Relaxed structures: amorphous SiO2/HfO2 with an oxide layer of 50% Pr and 50% V

Each slab has the added oxide between SiO2 below and HfO2 above. Learned potentials melted, quenched and relaxed it. DFT then relaxed only its middle, for up to 12 steps.

A slab (Hf24O112Pr4Si24V4), relaxed in r2SCAN:
168
Lattice="10.5 0 0 0 10.5 0 0 0 30" pbc="T T F"
O 0.204 5.249 5.338
O 2.096 7.242 5.471
O 9.776 2.42 5.593
O 7.091 1.838 5.739
O 10 7.893 5.694
O 7.37 8.236 5.676
O 4.869 7.239 5.807
O 8.949 10.359 5.802
Si 0.604 6.722 5.959
Si 8.625 1.405 6.225
Si 10.411 3.842 6.175
O 4.255 3.054 6.343
Si 3.409 7.758 6.316
Si 8.78 8.806 6.275
O 3.461 9.398 6.341
Si 6.324 7.329 6.529
Si 5.748 2.313 6.626
O 7.015 5.874 6.718
O 1.421 3.504 6.758
O 5.224 0.851 7.147
O 9.135 4.276 7.088
O 2.651 1.291 7.334
Si 2.862 2.906 7.265
Si 3.783 0.12 7.372
O 6.499 3.457 7.498
Si 7.624 4.631 7.542
O 0.657 6.54 7.576
O 3.221 7.095 7.794
O 8.755 1.414 7.868
O 8.639 8.682 7.923
O 6.136 8.044 7.993
Si 1.826 6.92 8.617
O 3.176 3.6 8.723
O 3.758 9.966 8.833
Si 7.291 8.768 8.883
O 7.843 4.937 9.106
O 7.026 10.352 9.13
Si 8.002 1.173 9.279
O 1.716 8.293 9.495
O 1.779 5.611 9.634
O 7.289 2.464 9.926
Si 2.637 9.571 9.922
Si 2.499 4.194 10.063
O 1.651 0.329 10.219
O 9.213 0.718 10.242
O 7.69 8.024 10.249
Si 7.721 4.013 10.478
O 1.635 2.953 10.76
O 9.129 3.884 11.227
O 3.538 4.654 11.206
O 3.531 9.306 11.25
Si 1.585 1.452 11.399
O 6.585 4.64 11.439
Si 8.37 8.087 11.712
Si 9.37 0.359 11.775
O 9.508 9.236 11.891
O 0.202 1.165 12.276
O 8.755 6.671 12.295
O 2.863 1.096 12.383
O 7.935 0.65 12.603
O 7.06 8.572 12.64
Si 3.703 10.207 12.587
Si 3.293 5.046 12.742
O 5.285 0.028 12.895
O 3.449 6.692 12.915
Pr 10.11 4.853 12.992
Si 6.805 10.07 13.176
O 1.96 4.47 13.321
Pr 6.671 5.868 13.319
O 4.552 4.516 13.645
O 3.096 9.233 13.735
O 0.993 7.43 13.817
Si 2.566 7.688 13.845
O 8.085 4.287 14.091
O 7.16 10.113 14.78
O 4.761 2.06 14.883
Pr 7.19 2.55 15.081
V 4.259 3.59 15.233
O 8.704 7.813 15.158
O 5.623 7.391 15.355
O 10.487 4.957 15.54
O 2.849 7.368 15.464
Si 8.235 9.228 15.68
O 9.656 10.179 15.721
O 5.653 4.188 15.955
Pr 0.344 7.23 16.077
O 2.835 3.712 16.224
V 4.379 7.554 16.406
O 0.734 1.808 16.556
Hf 0.93 3.922 16.849
V 0.198 0.281 16.968
O 8.289 2.232 16.982
O 7.747 9.264 17.185
O 1.399 9.567 17.163
O 4.249 9.072 17.254
O 1.447 5.73 17.617
O 4.401 6.35 17.641
O 9.782 0.348 18.481
O 9.735 4.154 18.584
O 9.705 7.448 18.647
Hf 3.002 9.557 18.769
O 4.285 0.946 18.896
Hf 8.274 2.388 18.87
O 1.869 3.608 18.896
O 7.146 4.132 18.916
Hf 2.967 5.579 18.867
O 1.918 0.849 18.984
O 4.223 3.715 18.962
O 7.126 7.421 18.997
O 7.242 0.559 19.072
O 2.276 7.649 19.074
Hf 8.271 9.188 19.066
Hf 8.443 5.794 19.224
V 3.252 2.279 19.562
O 4.597 9.172 20.067
Hf 0.44 3.992 20.334
O 4.559 5.885 20.332
Hf 0.588 7.564 20.26
Hf 0.459 0.516 20.373
Hf 5.744 0.517 20.358
O 9.788 2.24 20.357
Hf 5.718 4.081 20.37
Hf 5.713 7.507 20.413
O 9.831 9.272 20.465
O 9.813 5.788 20.638
O 1.815 5.675 20.692
O 6.912 2.347 20.78
O 7.016 9.272 20.837
O 1.827 9.406 20.77
O 1.841 2.307 20.897
O 4.362 2.28 20.912
O 7.077 5.739 20.867
O 0.649 0.54 22.475
O 5.898 0.539 22.476
O 0.648 4.038 22.472
O 5.898 4.04 22.478
O 0.647 7.545 22.474
O 5.898 7.538 22.474
O 3.177 0.543 22.669
O 8.427 0.537 22.675
O 3.176 4.042 22.671
O 8.425 4.036 22.671
O 3.176 7.544 22.666
O 8.426 7.54 22.673
Hf 2.062 2.292 22.957
Hf 7.311 2.286 22.961
Hf 2.062 5.794 22.955
Hf 7.312 5.788 22.959
Hf 2.059 9.294 22.955
Hf 7.311 9.289 22.96
Hf 4.646 0.54 24.061
Hf 9.899 0.538 24.063
Hf 4.648 4.041 24.062
Hf 9.899 4.038 24.058
Hf 4.646 7.542 24.058
Hf 9.898 7.541 24.061
O 0.693 2.292 24.431
O 5.942 2.289 24.434
O 0.694 5.793 24.428
O 5.944 5.793 24.434
O 0.69 9.294 24.43
O 5.936 9.289 24.428
O 3.501 2.293 24.486
O 8.752 2.289 24.488
O 3.502 5.794 24.482
O 8.754 5.788 24.483
O 3.495 9.293 24.485
O 8.747 9.29 24.493

A slab (Hf24O112Pr4Si24V4), relaxed in r2SCAN:
168
Lattice="10.5 0 0 0 10.5 0 0 0 30" pbc="T T F"
O 7.592 0.254 5.431
O 5.003 0.852 5.421
O 8.409 8.034 5.436
O 2.281 0.068 5.707
O 10.147 10.115 5.657
O 7.334 5.437 5.808
O 4.732 4.597 5.871
O 6.743 2.852 5.976
Si 8.635 9.6 5.958
Si 6.46 1.243 6.091
O 2.041 4.934 6.144
Si 3.574 0.929 6.219
O 3.147 2.494 6.174
O 9.927 5.965 6.241
Si 8.407 6.592 6.266
Si 6.264 4.363 6.426
Si 3.355 4.049 6.559
Si 0.918 10.482 6.605
Si 0.693 5.272 7.012
O 0.814 1.424 7.328
O 8.428 9.501 7.568
O 3.861 0.274 7.695
O 6.341 0.931 7.684
O 0.218 3.897 7.677
O 7.872 6.981 7.759
O 0.94 9.397 7.809
O 5.873 8.886 7.874
O 6.105 4.55 8.058
O 3.555 4.084 8.185
O 1.153 6.205 8.24
Si 7.405 8.448 8.263
Si 5.293 10.36 8.336
Si 0.314 2.493 8.418
O 9.287 2.164 8.811
Si 4.897 4.13 9.098
Si 0.503 9.454 9.38
O 9.636 10.248 9.722
O 1.191 2.563 9.8
Si 1.094 6.54 9.799
O 5.198 0.114 9.921
O 5.217 2.747 9.851
O 0.344 7.958 9.937
O 7.441 8.345 9.855
Si 8.965 1.175 10.067
O 4.91 5.354 10.182
O 1.681 10.172 10.222
O 7.424 1.26 10.404
O 0.065 5.491 10.501
O 2.554 6.568 10.489
Si 5.837 1.443 10.612
Si 3.853 5.983 11.318
O 9.768 1.717 11.385
Si 0.747 2.343 11.354
Pr 7.122 6.884 11.433
Si 1.934 10.2 11.824
O 4.778 7.21 11.931
Si 10.403 5.11 12.068
O 1.798 1.357 12.154
O 5.5 1.588 12.167
O 0.723 3.706 12.233
O 3.386 9.702 12.173
O 3.437 4.857 12.338
O 8.787 4.917 12.333
O 8.842 8 12.506
O 0.815 9.317 12.607
O 0.482 6.323 12.97
O 6.296 3.959 13.347
V 10.312 7.982 13.266
Hf 4.462 8.704 13.501
O 5.98 9.9 13.484
Si 6.165 1.042 13.635
Pr 3.297 2.991 13.64
V 7.685 4.618 13.82
O 7.668 1.47 13.929
O 7.163 6.329 14.071
O 4.963 1.646 14.585
O 4.62 6.918 14.671
O 1.22 3.049 14.941
O 10.102 8.086 14.878
O 3.242 9.336 14.877
O 8.358 3.974 15.19
O 0.738 0.059 15.337
Si 6.122 6.723 15.307
Pr 9.547 1.756 15.375
O 6.451 8.204 15.796
Si 2.172 10.049 15.885
O 3.556 3.323 15.955
O 8.701 10.234 16.074
Si 1.947 3.648 16.286
O 1.841 5.254 16.401
O 6.108 5.651 16.478
V 4.881 1.986 16.618
O 5.739 0.49 16.668
O 2.894 0.753 16.674
O 6.168 2.994 16.689
Pr 3.23 6.918 16.725
O 1.683 8.68 16.712
Hf 10.148 9.091 16.89
Hf 7.04 9.555 17.079
O 1.379 2.903 17.613
O 8.864 7.789 17.629
Hf 7.26 4.523 17.796
O 9.221 4.896 17.953
O 9.146 2.234 18.086
O 0.431 0.019 18.201
O 4.243 2.186 18.341
O 8.455 10.132 18.555
Hf 2.346 1.136 18.71
O 5.95 9.297 18.713
O 3.059 9.809 18.828
O 3.846 6.396 18.859
V 9.637 0.968 19.109
O 6.987 6.069 19.132
O 6.629 3.373 19.219
Hf 0.042 3.779 19.219
O 0.615 7.063 19.251
Hf 9.12 6.634 19.37
O 0.576 1.844 19.821
O 1.722 4.534 19.838
Hf 2.169 6.387 20.158
Hf 4.451 9.716 20.167
Hf 5.189 2.592 20.261
Hf 5.362 6.425 20.314
Hf 7.415 9.665 20.299
O 5.999 0.711 20.472
O 9.408 4.828 20.495
O 8.814 0.85 20.641
O 3.526 1.164 20.564
O 8.749 8.122 20.636
O 4.515 4.562 20.749
O 3.563 7.887 20.761
O 5.992 8.252 20.857
O 2.235 2.802 22.334
O 7.484 2.805 22.345
O 2.232 6.306 22.338
O 2.231 9.797 22.334
O 7.478 9.801 22.347
O 7.48 6.308 22.351
O 4.764 2.801 22.535
O 10.011 2.803 22.539
O 4.763 6.301 22.532
O 10.009 6.303 22.539
O 4.76 9.799 22.54
O 10.007 9.798 22.543
Hf 3.651 1.05 22.817
Hf 8.899 1.05 22.829
Hf 3.649 4.55 22.817
Hf 8.896 4.551 22.832
Hf 3.646 8.049 22.82
Hf 8.893 8.051 22.833
Hf 0.989 2.799 23.922
Hf 6.234 2.799 23.929
Hf 0.983 6.299 23.925
Hf 6.228 6.3 23.932
Hf 0.987 9.797 23.924
Hf 6.232 9.799 23.932
O 2.282 1.047 24.288
O 7.529 1.052 24.3
O 2.282 4.546 24.291
O 7.528 4.548 24.306
O 5.085 4.553 24.349
O 2.282 8.052 24.298
O 7.528 8.055 24.312
O 5.087 1.051 24.351
O 10.342 1.051 24.351
O 10.341 4.553 24.353
O 5.085 8.047 24.351
O 10.34 8.047 24.356

A slab (Hf24O112Pr4Si24V4), relaxed in r2SCAN:
168
Lattice="10.5 0 0 0 10.5 0 0 0 30" pbc="T T F"
O 1.678 7.81 5.276
O 2.26 10.498 5.508
O 1.025 2.388 5.718
O 9.948 6.637 5.741
O 1.518 5.007 5.774
O 4.038 8.484 5.928
O 7.526 5.428 6.047
Si 2.509 8.99 6.034
Si 1.042 6.544 6.057
Si 2.102 1.363 6.384
O 3.497 2.172 6.374
O 5.747 3.474 6.448
O 5.216 6.1 6.408
O 5.687 0.768 6.534
Si 0.705 3.779 6.493
O 9.637 4.157 6.467
Si 9.001 5.64 6.595
Si 6.244 4.941 6.894
Si 4.938 7.596 6.936
Si 4.978 2.168 6.988
O 6.199 8.6 7.208
O 2.074 9.091 7.586
O 1.365 6.654 7.656
Si 6.011 10.142 7.675
O 1.629 1.094 7.932
O 0.963 3.523 8.095
O 8.922 6.267 8.087
O 7.383 0.137 8.343
O 4.189 7.248 8.304
O 9.574 1.588 8.392
O 6.573 4.87 8.501
O 4.911 2.234 8.631
Si 1.471 7.997 8.582
Si 0.591 2.062 8.735
O 4.709 10.22 8.701
O 10.448 8.305 9.009
Si 8.236 1.189 9.211
Si 4.122 8.651 9.304
Si 9.239 7.264 9.355
O 7.234 2.343 9.595
O 2.565 8.348 9.808
Si 5.663 2.297 10.031
O 7.896 7.997 9.959
Si 6.7 4.801 10.108
O 0.961 2.063 10.286
O 8.257 4.424 10.437
O 5.216 8.451 10.467
O 8.736 0.476 10.61
O 9.902 6.419 10.574
O 5.582 3.784 10.711
O 6.351 6.163 10.881
Si 6.596 7.747 10.94
O 5.196 1.2 11.053
Si 9.424 5.082 11.32
O 0.235 4.224 11.635
Si 0.796 2.688 11.781
Si 9.084 0.627 12.187
O 10.055 1.898 12.441
O 6.743 8.23 12.489
O 2.151 2.581 12.604
O 8.616 5.478 12.693
O 9.937 9.802 12.743
Pr 4.137 1.486 12.941
O 7.846 0.836 13.164
Si 5.693 8.584 13.707
O 5.274 10.133 13.814
O 4.516 7.526 13.875
O 5.695 2.679 14.347
Si 0.002 9.722 14.252
O 1.05 0.498 14.409
V 8.261 5.393 14.372
O 0.741 8.316 14.713
O 9.053 4.095 14.981
O 6.567 5.277 14.977
O 8.92 6.776 15.012
O 6.686 8.509 15.103
Pr 7.165 0.669 15.23
Pr 2.852 7.085 15.295
O 3.492 1.353 15.438
V 5.388 4.01 15.351
O 3.771 4.613 15.375
O 9.345 9.759 15.426
V 1.895 1.387 15.682
O 1.61 3.024 16.249
O 3.22 9.052 16.25
Hf 9.966 7.91 16.371
V 6.639 8.299 16.835
O 5.368 3.442 16.921
O 0.264 6.115 16.879
O 1.456 0.424 17.034
O 8.1 2.076 17
Pr 10.01 3.687 17.122
O 5.305 7.474 17.408
Si 2.256 9.524 17.415
O 6.654 9.838 17.417
Hf 3.288 3.952 17.457
O 8.157 7.563 17.479
O 3.009 6.068 17.56
O 1.068 8.399 17.616
O 1.648 4.275 18.71
O 9.186 10.31 18.747
Hf 1.037 6.332 18.83
O 3.014 9.876 18.774
Hf 8.098 1.486 18.873
O 3.371 2.171 18.876
O 9.601 5.157 18.988
O 9.807 2.484 19.091
O 4.318 4.523 19.076
Hf 4.405 6.597 19.137
O 6.401 5.884 19.172
O 5.941 0.992 19.352
Hf 8.238 6.643 19.48
O 10.101 7.616 19.7
O 2.523 7.314 19.849
Si 4.502 1.593 19.875
O 7.636 3.105 20.192
O 4.852 8.349 20.223
O 7.695 8.357 20.382
Hf 9.62 9.47 20.424
Hf 2.53 3.818 20.602
Hf 9.806 3.841 20.593
Hf 6.09 4.358 20.563
Hf 2.799 9.167 20.565
Hf 6.246 9.716 20.578
O 4.618 2.841 20.938
O 0.971 5.341 20.905
O 1.002 10.064 20.877
O 4.242 0.307 20.959
O 8.002 0.324 21.02
O 1.007 2.761 21.05
O 8.016 5.472 21.108
O 4.49 5.673 21.119
O 2.709 4.327 22.682
O 6.211 4.327 22.684
O 9.711 4.329 22.686
O 2.71 9.577 22.671
O 6.208 9.58 22.672
O 9.711 9.583 22.67
O 2.709 1.603 22.866
O 6.21 1.604 22.869
O 9.71 1.608 22.867
O 2.71 6.851 22.877
O 6.211 6.852 22.875
O 9.711 6.854 22.866
Hf 0.959 0.489 23.153
Hf 4.459 0.487 23.152
Hf 7.96 0.49 23.152
Hf 0.959 5.737 23.166
Hf 4.46 5.737 23.167
Hf 7.961 5.736 23.168
Hf 2.71 3.07 24.262
Hf 6.21 3.069 24.264
Hf 9.71 3.07 24.265
Hf 2.71 8.326 24.258
Hf 6.211 8.326 24.258
Hf 9.711 8.324 24.253
O 0.961 4.363 24.638
O 4.459 4.363 24.637
O 7.959 4.362 24.64
O 0.959 9.615 24.624
O 4.458 9.617 24.625
O 7.957 9.616 24.621
O 0.96 1.92 24.684
O 4.458 1.921 24.682
O 7.96 1.921 24.686
O 0.956 7.176 24.688
O 4.461 7.176 24.691
O 7.964 7.177 24.688

A slab (Hf24O112Pr4Si24V4), relaxed in r2SCAN:
168
Lattice="10.5 0 0 0 10.5 0 0 0 30" pbc="T T F"
O 0.426 2.668 5.312
O 3.056 2.138 5.434
O 5.72 2.302 5.377
O 8.345 2.953 5.465
O 6.562 4.777 5.943
Si 6.883 3.196 6.072
Si 4.426 1.811 6.225
Si 9.728 3.36 6.173
Si 1.737 2.535 6.268
O 10.031 4.957 6.298
O 4.343 6.039 6.267
O 3.531 8.483 6.345
O 1.696 6.511 6.446
O 4.562 0.267 6.602
Si 3.181 6.99 6.847
O 1.871 3.975 7.036
Si 5.746 5.693 6.992
Si 0.891 5.282 7.138
O 1.403 1.349 7.344
O 6.633 6.939 7.48
Si 4.098 9.515 7.468
O 4.299 2.592 7.648
O 6.863 2.815 7.667
O 9.836 2.84 7.727
O 9.449 0.381 8.202
Si 0.095 1.511 8.3
O 5.412 4.876 8.353
O 5.341 8.984 8.357
Si 5.512 3.273 8.467
O 3.284 7.019 8.482
O 7.892 8.933 8.529
O 2.936 9.624 8.62
O 0.522 5.616 8.676
Si 6.588 8.017 8.684
Si 8.613 10.103 9.334
Si 2.689 8.245 9.432
O 0.796 1.667 9.767
O 1.182 7.825 9.863
O 5.562 2.861 9.994
Si 0.726 6.274 10.146
O 6.126 7.337 10.096
O 7.562 0.463 10.274
O 3.649 8.389 10.708
O 9.484 9.649 10.655
O 3.413 1.739 10.9
O 9.799 6.015 10.893
Si 1.758 1.645 11.107
O 1.936 5.723 11.118
Si 4.99 7.708 11.216
Si 4.63 2.722 11.295
Si 8.577 0.198 11.581
O 3.923 4.102 11.692
O 1.641 0.122 11.751
O 9.244 1.494 12.108
O 1.316 2.775 12.141
O 7.888 4.465 12.139
Si 3.171 5.413 12.109
Si 8.768 5.842 12.132
O 4.431 6.482 12.13
O 7.831 7.158 12.223
O 5.723 8.715 12.244
O 5.801 2.493 12.467
O 7.902 9.86 12.832
Si 7.168 8.42 12.964
Si 6.907 3.541 13.16
V 2.063 10.226 13.416
O 9.652 5.92 13.485
O 2.085 8.632 13.627
O 2.766 5.424 13.688
O 3.599 0.385 13.766
Pr 10.259 2.533 13.78
O 7.835 2.669 14.17
O 6.159 4.551 14.166
O 0.655 0.423 14.392
O 6.802 8.226 14.495
Pr 5.665 0.066 14.679
Pr 5.123 6.46 14.986
V 9.76 6.678 15.102
Si 2.121 5.17 15.179
O 1.675 3.627 15.332
O 9.89 8.357 15.44
O 0.774 6 15.514
O 4.567 8.665 15.839
O 8.61 5.958 15.979
Hf 0.287 10.044 16.2
O 2.43 10.043 16.187
O 9.844 3.268 16.326
Pr 7.474 3.763 16.338
O 3.168 5.654 16.267
O 5.789 1.245 16.543
O 9.278 0.581 16.76
Si 0.891 3.144 16.753
O 6.008 5.594 16.849
O 1.497 1.641 16.875
V 3.306 8.868 16.966
O 2.025 7.752 17.15
O 1.279 4.158 18.023
O 7.475 2.289 18.341
O 4.192 7.427 18.341
O 0.543 9.85 18.346
Hf 2.421 6.064 18.382
O 10.451 6.492 18.384
O 3.83 9.979 18.395
Hf 5.725 1.045 18.54
O 3.898 2.065 18.537
O 7.783 4.948 18.63
O 7.606 7.372 18.607
O 7.338 10.193 18.577
O 4.062 4.919 18.673
Hf 5.804 6.144 18.738
Hf 2.191 1.023 18.781
Hf 9.057 0.965 18.75
O 0.347 1.871 18.944
V 9.023 6.324 19.182
O 2.16 7.611 19.89
Hf 7.397 8.864 20.043
Hf 0.536 3.525 20.077
Hf 3.968 3.501 20.054
Hf 7.45 3.542 20.073
Hf 4.017 8.72 20.054
Hf 0.542 8.802 20.054
O 5.751 2.421 20.156
O 5.731 7.66 20.298
O 2.241 2.398 20.364
O 9.11 2.52 20.352
O 2.107 4.976 20.395
O 9.259 7.673 20.359
O 5.58 10.191 20.41
O 9.231 10.189 20.416
O 5.818 4.963 20.488
O 9.383 5.077 20.471
O 2.167 10.157 20.463
O 0.46 3.842 22.149
O 3.962 3.842 22.146
O 7.47 3.84 22.149
O 0.459 9.093 22.139
O 3.961 9.094 22.139
O 7.465 9.089 22.141
O 0.459 1.12 22.333
O 3.964 1.12 22.335
O 7.463 1.117 22.33
O 0.458 6.367 22.341
O 3.959 6.366 22.342
O 7.462 6.366 22.342
Hf 2.209 0.006 22.619
Hf 5.712 0.003 22.623
Hf 9.211 0 22.619
Hf 9.21 5.249 22.636
Hf 2.207 5.253 22.632
Hf 5.71 5.255 22.633
Hf 0.46 2.585 23.729
Hf 3.963 2.589 23.728
Hf 7.463 2.582 23.728
Hf 0.459 7.841 23.725
Hf 3.958 7.842 23.726
Hf 7.461 7.839 23.728
O 2.21 1.439 24.148
O 9.209 1.433 24.149
O 2.212 3.88 24.103
O 5.71 3.88 24.103
O 9.211 3.877 24.111
O 2.207 9.133 24.091
O 5.707 9.135 24.097
O 9.21 9.132 24.097
O 5.715 1.438 24.151
O 2.207 6.692 24.156
O 5.71 6.694 24.155
O 9.208 6.69 24.158

A slab (Hf24O112Pr4Si24V4), relaxed in r2SCAN:
168
Lattice="10.5 0 0 0 10.5 0 0 0 30" pbc="T T F"
O 8.34 2.939 5.327
O 9.342 5.638 5.567
O 2.795 9.296 5.758
O 4.373 0.968 5.916
O 0.444 3.66 5.926
O 0.24 7.899 5.891
Si 9.357 4.074 6.013
O 2.63 5.498 6.032
O 7.881 7.636 6.288
O 5.598 9.187 6.338
Si 9.432 7.019 6.435
O 2.979 3.093 6.532
O 5.832 3.13 6.456
Si 4.148 9.952 6.463
O 5.072 6.774 6.625
Si 1.552 8.604 6.63
Si 7.42 2.819 6.736
Si 1.805 4.212 6.657
Si 4.413 2.364 6.764
Si 6.339 7.835 6.902
Si 3.541 6.37 7.08
O 8.438 3.956 7.412
O 2.469 7.542 7.495
O 0.802 9.751 7.494
O 7.462 1.465 7.669
O 9.897 6.681 7.975
O 1.189 4.68 8.114
O 3.784 10.035 8.056
O 4.423 2.023 8.352
O 3.766 5.393 8.355
O 6.7 7.83 8.48
Si 0.62 0.262 8.733
O 9.77 1.144 8.72
O 1.883 1.278 8.734
Si 3.447 0.871 8.917
Si 0.252 5.694 8.975
Si 8.202 1.289 9.124
O 8.063 2.76 9.799
O 5.717 3.993 9.787
Si 4.491 5.062 9.781
O 9.521 5.076 9.845
Si 6.305 7.529 10.001
O 1.083 6.543 10.097
O 0.899 9.879 10.081
O 7.526 0.341 10.277
O 5.159 6.438 10.275
O 3.945 0.608 10.407
O 5.589 8.879 10.46
Si 6.936 3.44 10.723
O 7.706 7.08 10.675
O 3.361 4.546 10.823
Si 8.63 5.777 11.019
Si 4.553 9.83 11.199
Si 1.602 9.623 11.532
O 7.613 4.652 11.562
O 3.193 9.051 11.62
Si 0.744 6.797 11.681
Si 6.963 0.746 11.837
O 6.462 2.3 11.76
O 9.746 6.315 12.062
O 0.793 8.339 12.11
O 5.534 0.001 12.313
Si 2.84 4.671 12.347
O 1.6 0.362 12.504
O 1.874 6.005 12.541
O 1.843 3.407 12.695
O 8.093 0.446 12.906
O 3.928 4.89 13.482
O 10.054 4.312 13.881
Si 0.848 3.319 13.966
Pr 2.931 0.249 14.308
O 0.362 1.839 14.447
O 4.099 8.827 14.747
Pr 8.866 10.171 14.844
O 0.952 9.43 15.028
O 4.089 2.202 15.129
Pr 3.164 6.174 15.132
O 8.542 6.376 15.053
V 9.925 5.471 15.242
O 6.857 9.229 15.228
O 1.59 3.775 15.388
O 0.768 6.425 15.378
O 5.479 6.861 15.506
Si 5.468 8.516 15.587
O 6.483 3.2 15.696
V 5.005 2.861 16.338
Hf 0.76 2.183 16.456
Pr 6.904 5.439 16.516
O 1.92 0.619 16.622
O 4.301 4.475 16.689
O 9.477 4.569 16.726
V 1.049 9.343 16.702
O 9.594 1.103 16.777
O 9.945 8.542 16.85
O 2.299 8.333 17.186
O 5.15 8.803 17.182
O 4.831 1.22 17.371
O 5.844 3.364 18.343
O 0.472 2.871 18.386
O 5.493 6.295 18.48
O 8.162 6.377 18.521
O 0.461 9.969 18.526
O 2.978 6.236 18.603
O 0.2 6.38 18.617
Hf 4.134 7.983 18.61
O 3.216 2.71 18.738
O 8.432 2.872 18.741
O 8.28 9.877 18.694
Hf 9.585 4.646 18.827
Hf 9.567 8.102 18.81
V 4.144 1.123 18.889
Hf 9.477 1.083 18.854
Hf 4.299 4.631 18.928
O 3.403 10.052 18.882
O 5.619 1.039 19.884
Hf 6.911 2.99 20.044
O 5.664 8.306 19.999
Hf 1.585 6.379 20.109
Hf 6.816 6.424 20.086
Hf 1.635 2.84 20.152
Hf 1.684 9.899 20.167
Hf 6.945 9.854 20.168
O 0.462 4.557 20.328
O 0.437 8.194 20.329
O 0.407 1.16 20.353
O 5.672 4.684 20.463
O 8.203 4.7 20.501
O 2.939 8.11 20.505
O 8.101 1.143 20.579
O 2.943 1.164 20.64
O 2.96 4.59 20.57
O 8.175 8.108 20.564
O 1.788 2.893 22.246
O 7.039 2.893 22.236
O 1.789 6.392 22.247
O 7.04 6.393 22.236
O 1.788 9.895 22.247
O 7.039 9.894 22.237
O 4.314 2.889 22.441
O 9.566 2.89 22.436
O 4.314 6.388 22.439
O 9.567 6.391 22.434
O 4.314 9.889 22.441
O 9.565 9.889 22.438
Hf 3.201 1.139 22.733
Hf 8.453 1.139 22.721
Hf 3.201 4.638 22.733
Hf 8.453 4.64 22.721
Hf 3.202 8.139 22.732
Hf 8.454 8.139 22.721
Hf 0.536 2.888 23.829
Hf 5.79 2.888 23.823
Hf 0.535 6.388 23.828
Hf 5.79 6.388 23.822
Hf 0.536 9.888 23.829
Hf 5.79 9.888 23.823
O 1.83 1.142 24.205
O 7.083 1.141 24.193
O 9.889 1.139 24.249
O 1.83 4.639 24.204
O 7.083 4.641 24.191
O 1.831 8.141 24.203
O 7.082 8.14 24.191
O 4.643 1.138 24.254
O 4.643 4.639 24.254
O 9.889 4.64 24.25
O 4.643 8.138 24.254
O 9.889 8.138 24.251
